Relaxed structures from a DFT study of C on Ge's site next to interstitial F in Ge (Fd-3m)

They can include metastable forms and reference structures, such as a clean host or a free molecule. Learned potentials proposed many of the starting structures, and made any amorphous part.

A periodic cell (CFGe255, charge -1), relaxed in r2SCAN:
257
Lattice="-11.3521 11.3521 11.3521 11.3521 -11.3521 11.3521 11.3521 11.3521 -11.3521" pbc="T T T"
Ge 8.51 8.522 -8.503
Ge 11.349 11.35 -8.516
Ge 8.502 14.19 -8.501
Ge 9.927 9.937 -7.089
Ge 7.074 12.774 -7.074
Ge 8.51 5.687 -5.667
Ge 5.673 8.521 -5.669
Ge 11.348 8.48 -5.709
Ge 8.509 11.357 -5.667
Ge 5.643 14.191 -5.645
Ge 7.091 4.261 -4.257
Ge 9.927 7.101 -4.252
Ge 15.6 7.088 -4.269
Ge 12.767 9.911 -4.279
Ge 4.248 7.108 -4.25
Ge 7.084 9.943 -4.247
Ge 4.203 12.781 -4.205
Ge 8.514 2.839 -2.841
Ge 14.192 2.837 -2.836
Ge 5.67 5.682 -2.837
Ge 11.349 5.674 -2.839
Ge 17.022 5.675 -2.844
Ge 8.509 8.523 -2.833
Ge 14.185 8.506 -2.843
Ge 11.354 11.342 -2.848
Ge 5.66 11.362 -2.828
Ge 1.42 1.419 -1.421
Ge 7.097 1.419 -1.42
Ge 12.772 1.417 -1.418
Ge 18.449 1.417 -1.419
Ge 4.258 4.256 -1.418
Ge 9.925 4.262 -1.419
Ge 15.61 4.257 -1.418
Ge 1.419 7.095 -1.414
Ge 7.074 7.116 -1.416
Ge 12.767 7.092 -1.42
Ge 9.932 9.936 -1.416
Ge 4.203 9.985 -1.409
Ge 7.089 12.776 -1.414
Ge 4.248 15.614 -1.424
Ge 1.226 12.98 -1.209
Ge 2.84 0.002 -0.001
Ge 19.866 -0.003 0.001
Ge 5.679 2.838 0
Ge 11.347 2.838 0
Ge 17.031 2.838 0
Ge 2.84 5.674 0.002
Ge 8.502 5.688 0
Ge 14.195 5.682 0.001
Ge 0.01 8.519 0.003
Ge 5.644 8.545 0.002
Ge 11.352 8.515 0.001
Ge 2.762 11.42 0.014
Ge 8.512 11.356 0.002
C 0.041 14.19 0.001
Ge 5.661 14.19 0
Ge 2.761 16.96 -0.013
Ge 0.01 19.861 -0.002
Ge 1.226 15.4 1.21
Ge 12.767 -1.416 1.421
Ge 18.443 -1.419 1.424
Ge 4.258 1.42 1.419
Ge 9.925 1.414 1.419
Ge 15.61 1.42 1.419
Ge 21.277 1.419 1.425
Ge 1.419 4.257 1.422
Ge 7.097 4.257 1.421
Ge 12.772 4.259 1.419
Ge -1.415 7.1 1.417
Ge 4.26 7.093 1.423
Ge 9.932 7.096 1.421
Ge 1.421 9.938 1.437
Ge 7.092 9.936 1.421
Ge 4.248 12.766 1.425
Ge 7.089 15.604 1.414
Ge 4.203 18.395 1.41
Ge -1.424 18.468 1.425
Ge 0.002 11.443 2.748
Ge 14.185 -2.83 2.843
Ge 5.67 -0.006 2.838
Ge 11.349 0.002 2.84
Ge 17.022 0.001 2.845
Ge 2.843 2.839 2.844
Ge 8.514 2.837 2.841
Ge 14.192 2.839 2.836
Ge 0 5.678 2.838
Ge 5.682 5.675 2.843
Ge 11.352 5.676 2.84
Ge -2.829 8.523 2.839
Ge 2.842 8.51 2.838
Ge 8.513 8.515 2.84
Ge 11.353 11.343 2.848
Ge 5.674 11.351 2.84
Ge -2.772 14.199 2.82
Ge 2.762 14.177 2.77
Ge 8.512 14.189 2.835
Ge -0.026 16.946 2.756
Ge 5.66 17.018 2.829
Ge 2.827 19.851 2.83
Ge -1.4 9.991 4.2
Ge -4.215 12.778 4.233
Ge 4.203 15.6 4.206
Ge 1.402 18.387 4.197
Ge 18.437 -4.252 4.263
Ge 12.767 -4.235 4.28
Ge 4.248 -1.431 4.251
Ge 9.927 -1.425 4.253
Ge 15.6 -1.412 4.27
Ge 1.415 1.417 4.254
Ge 7.091 1.415 4.258
Ge 12.771 1.424 4.257
Ge -1.42 4.258 4.259
Ge 4.268 4.255 4.27
Ge 9.937 4.254 4.263
Ge 15.612 4.261 4.255
Ge -4.25 7.102 4.256
Ge 1.421 7.098 4.259
Ge 7.103 7.094 4.264
Ge 12.773 7.096 4.26
Ge 4.259 9.929 4.262
Ge 9.936 9.916 4.274
Ge 1.422 12.754 4.252
Ge 7.092 12.77 4.255
Ge -1.424 15.615 4.278
Ge -0.004 8.545 5.645
Ge 5.644 14.189 5.645
Ge 14.185 -5.671 5.685
Ge 5.673 -2.845 5.669
Ge 11.348 -2.804 5.71
Ge 2.833 -0.005 5.668
Ge 8.51 -0.011 5.668
Ge 14.179 0.008 5.692
Ge 0 2.839 5.677
Ge 5.693 2.836 5.697
Ge 11.362 2.84 5.681
Ge -2.839 5.678 5.677
Ge 2.842 5.678 5.68
Ge 8.523 5.677 5.686
Ge 14.194 5.676 5.673
Ge -5.673 8.517 5.673
Ge 5.679 8.511 5.68
Ge 11.348 8.483 5.708
Ge -2.829 11.351 5.667
Ge 2.842 11.353 5.68
Ge 8.513 11.351 5.676
Ge 0.01 14.188 5.671
Ge 2.827 17.02 5.661
Ge 12.767 -7.093 7.099
Ge 9.927 -4.261 7.09
Ge 7.085 -1.424 7.09
Ge -1.42 1.421 7.099
Ge 4.254 1.409 7.091
Ge 9.928 1.413 7.075
Ge -4.26 4.258 7.098
Ge 1.422 4.256 7.096
Ge 7.137 4.25 7.12
Ge 12.773 4.275 7.101
Ge -1.416 7.112 7.079
Ge 4.27 7.086 7.105
Ge -4.25 9.935 7.089
Ge 1.421 9.932 7.093
Ge 7.103 9.927 7.097
Ge -7.084 12.773 7.083
Ge -1.415 12.774 7.09
Ge 4.26 12.767 7.098
Ge 1.419 15.604 7.095
Ge 7.074 15.606 7.075
Ge 12.754 -1.359 7.156
Ge 9.952 7.037 7.154
Ge 11.349 -5.674 8.516
Ge 8.51 -2.846 8.504
Ge 14.179 -2.823 8.522
Ge 5.671 -0.004 8.511
Ge -2.84 2.839 8.518
Ge 2.843 2.838 8.514
Ge 8.58 2.829 8.532
Ge -5.678 5.678 8.513
Ge 0.001 5.685 8.505
Ge 5.694 5.666 8.525
Ge -8.51 8.518 8.515
Ge -2.839 8.514 8.513
Ge 2.842 8.51 8.513
Ge 8.523 8.505 8.513
Ge 5.682 11.347 8.516
Ge -5.67 11.353 8.51
Ge 0 11.352 8.513
Ge -8.509 14.189 8.509
Ge 8.502 14.19 8.502
Ge 11.326 0.082 8.596
Ge 14.114 2.852 8.582
Ge 11.353 5.584 8.606
Ge 9.925 -7.095 9.928
Ge 7.091 -4.257 9.929
Ge 4.254 -1.423 9.923
Ge 9.928 -1.439 9.928
Ge 1.423 1.414 9.928
Ge 7.114 1.401 9.915
Ge 4.266 4.247 9.943
Ge -1.417 4.261 9.93
Ge -4.26 7.093 9.932
Ge 1.422 7.095 9.934
Ge 7.137 7.071 9.94
Ge 12.773 7.09 9.916
Ge -7.092 9.935 9.93
Ge -1.42 9.932 9.932
Ge 4.268 9.921 9.935
Ge 9.937 9.928 9.936
Ge 10.075 4.021 10.169
Ge 8.58 0.019 11.344
Ge 11.347 -8.514 11.352
Ge 8.514 -5.673 11.351
Ge 5.693 -2.817 11.351
Ge 2.843 0 11.352
Ge 0.003 2.838 11.353
Ge 5.702 2.838 11.352
F 8.728 2.839 11.352
Ge -2.84 5.673 11.351
Ge 2.843 5.677 11.353
Ge 8.58 5.658 11.362
Ge -5.709 8.483 11.351
Ge 0 8.514 11.352
Ge 5.693 8.493 11.354
Ge -2.85 11.34 11.353
Ge 2.843 11.347 11.352
Ge 10.078 1.653 12.538
Ge 7.097 -7.093 12.771
Ge 4.268 -4.245 12.77
Ge 1.422 -1.418 12.771
Ge 7.137 -1.394 12.765
Ge -1.417 1.415 12.775
Ge 4.266 1.429 12.762
Ge 1.423 4.263 12.777
Ge 7.114 4.276 12.79
Ge -1.42 7.092 12.769
Ge 4.254 7.099 12.782
Ge -9.933 9.933 12.766
Ge -4.278 9.912 12.769
Ge 5.682 -5.671 14.189
Ge 2.842 -2.834 14.192
Ge 5.694 0.01 14.18
Ge 2.843 2.838 14.191
Ge 0.002 5.687 14.201
Ge 5.671 5.679 14.194
Ge -2.843 8.505 14.186
Ge 4.27 -1.41 15.6
Ge 1.422 1.42 15.609
Ge -1.42 4.255 15.606
Ge 4.254 4.267 15.614
Ge -4.268 7.085 15.6
Ge 2.842 -0.002 17.025
Ge 0 2.837 17.028
Ge 5.693 2.84 17.008
Ge -2.843 5.672 17.02
Ge 4.258 -4.253 18.443
Ge 1.421 -1.422 18.446
Ge -1.42 1.418 18.446
Ge 0 -0.002 19.867
